Relaxed structures from a DFT study of the aqueous cleavage of the Si-Si bond of SiH-Si across the dimer of a nine-atom cage cut from Si(100) and capped with H (a cluster model of silicon) by HF2⁻; 3 further explicit waters

They can include metastable forms and fragments. Learned potentials proposed many of the starting structures.

The reactants' complex (2 F, 21 H, 3 O and 9 Si atoms, charge -1, singlet), relaxed in B3LYP-D4 in a continuum of water:
35
pbc="F F F"
Si 1.476 -1.091 1.438
Si -0.773 -0.406 1.556
Si -1.4 0.76 -0.383
Si 0.052 2.608 -0.273
Si 2.115 1.765 -1.03
Si 2.907 0.698 0.905
Si 2.599 2.423 2.469
Si 0.361 3.011 2.047
Si -0.916 1.348 3.114
F -3.353 -1.37 -3.503
F -1.224 -1.509 -4.321
O 0.601 -2.172 -2.53
O -0.956 -3.621 -0.798
O -3.473 -2.403 -0.97
H 1.873 -1.659 2.757
H 1.631 -2.169 0.423
H -1.652 -1.562 1.882
H -2.827 1.174 -0.272
H -1.221 0.002 -1.644
H -0.421 3.799 -1.029
H 1.934 0.831 -2.176
H 3.052 2.845 -1.447
H 4.316 0.224 0.802
H 3.531 3.547 2.177
H 2.809 1.993 3.878
H 0.016 4.397 2.466
H -0.367 1.002 4.453
H -2.335 1.769 3.284
H -2.313 -1.434 -3.904
H -0.064 -1.884 -3.207
H 0.939 -1.349 -2.146
H -0.345 -3.084 -1.362
H -0.537 -3.648 0.075
H -2.589 -2.82 -0.86
H -3.446 -2.015 -1.871

The products' complex (2 F, 21 H, 3 O and 9 Si atoms, charge -1, singlet), relaxed in B3LYP-D4 in a continuum of water:
35
pbc="F F F"
Si 0.264 0.458 -1.72
Si 1.594 -1.246 -0.807
Si 0.696 -2.181 1.156
Si -0.83 -0.77 2.256
Si -0.991 1.541 1.851
Si -0.019 2.209 -0.185
Si 2.103 3.065 0.333
Si 3.357 1.36 1.345
Si 3.681 -0.33 -0.249
F -1.88 -0.937 0.657
F 0.123 -0.613 3.711
O -2.358 -2.743 -1.279
O -3.816 -1.088 -2.917
O -3.78 0.593 -0.634
H 0.973 1.004 -2.915
H -1.04 -0.07 -2.197
H 1.8 -2.307 -1.839
H -0.001 -3.441 0.762
H 1.842 -2.588 2.022
H -1.964 -1.418 2.968
H -2.432 1.928 1.804
H -0.371 2.366 2.93
H -0.83 3.29 -0.822
H 2.825 3.523 -0.888
H 1.972 4.237 1.245
H 4.654 1.87 1.873
H 4.349 0.265 -1.441
H 4.577 -1.396 0.284
H -3.257 -1.73 -2.414
H -2.14 -2.119 -0.548
H -1.501 -3.002 -1.649
H -3.224 -0.718 -3.589
H 2.584 0.805 2.49
H -3.85 0.089 -1.473
H -3.11 0.095 -0.122

An intermediate (2 F, 21 H, 3 O and 9 Si atoms, charge -1, singlet), relaxed in B3LYP-D4 in a continuum of water:
35
pbc="F F F"
Si -2.051 -0.115 3.086
Si -0.328 -1.44 2.194
Si -0.334 -1.264 -0.157
Si 0.621 0.862 -0.471
Si -1.545 1.997 -0.067
Si -1.894 2.074 2.255
Si 0.205 2.941 2.842
Si 1.627 1.582 1.557
Si 1.719 -0.439 2.762
F 2.312 0.042 -0.838
F -0.825 -3.982 -3.333
O 0.337 -2.003 -4.099
O -1.166 0.266 -3.75
O 2.697 -1.625 -2.831
H -1.984 -0.132 4.577
H -3.37 -0.704 2.711
H -0.454 -2.843 2.689
H -1.726 -1.372 -0.681
H 0.434 -2.411 -0.721
H 0.774 1.528 -1.801
H -2.761 1.429 -0.742
H -1.534 3.439 -0.494
H -3.026 2.899 2.776
H 0.288 4.377 2.443
H 0.533 2.87 4.295
H 2.99 2.165 1.392
H 1.871 -0.242 4.233
H 2.852 -1.296 2.309
H -1.88 0.125 -3.108
H -0.202 -1.187 -3.946
H -0.336 -3.143 -3.634
H 1.195 -1.863 -3.614
H -0.596 0.934 -3.334
H 2.56 -1.011 -2.063
H 2.994 -2.459 -2.436

An intermediate (2 F, 21 H, 3 O and 9 Si atoms, charge -1, singlet), relaxed in B3LYP-D4 in a continuum of water:
35
pbc="F F F"
Si -0.175 -3.749 -0.841
Si 1.033 -2.65 0.843
Si -0.437 -1.19 1.946
Si -1.603 0.247 0.495
Si -2.488 -0.842 -1.388
Si -0.843 -2.155 -2.427
Si 1.006 -0.873 -3.113
Si 2.001 0.376 -1.37
Si 2.81 -1.469 -0.143
F -2.87 0.883 1.368
F -0.699 4.361 -0.196
O 1.311 3.191 0.372
O -1.955 3.581 2.166
O 0.558 2.7 2.927
H -1.353 -4.474 -0.284
H 0.702 -4.767 -1.488
H 1.481 -3.649 1.861
H 0.283 -0.374 2.967
H -1.482 -1.97 2.671
H -0.812 1.428 0.1
H -3.612 -1.703 -0.921
H -3.056 0.175 -2.318
H -1.502 -2.85 -3.575
H 0.482 0.014 -4.202
H 1.882 -1.855 -3.834
H 3.298 0.652 -2.123
H 3.615 -2.515 -0.858
H 3.689 -1.042 0.994
H 0.183 3.84 0.011
H 1.414 2.339 -0.142
H 1.141 2.922 1.316
H -2.495 2.796 1.971
H -1.65 3.898 1.291
H 0.523 1.761 3.164
H -0.381 2.96 2.759
